Relaxed crystal structures

Mn3SnBi2 (P63/mmc), relaxed in r2SCAN:
{"group": "P6_3/mmc", "cell": {"a": 4.223, "c": 17.961}, "sites": [["Mn", "2a", 0, 0, 0], ["Mn", "4e", 0, 0, 0.1706], ["Sn", "2c", "1/3", "2/3", 0.25], ["Bi", "4f", "1/3", "2/3", 0.5864]]}

Mn3PbBi2 (P63/mmc), relaxed in r2SCAN:
{"group": "P6_3/mmc", "cell": {"a": 4.266, "c": 18.14}, "sites": [["Mn", "2a", 0, 0, 0], ["Mn", "4e", 0, 0, 0.168], ["Pb", "2c", "1/3", "2/3", 0.25], ["Bi", "4f", "1/3", "2/3", 0.5848]]}

MnBi (P63/mmc), relaxed in r2SCAN:
{"group": "P6_3/mmc", "cell": {"a": 4.192, "c": 12.949}, "sites": [["Mn", "4f", "1/3", "2/3", 0.1263], ["Bi", "2a", 0, 0, 0], ["Bi", "2d", "1/3", "2/3", 0.75]]}
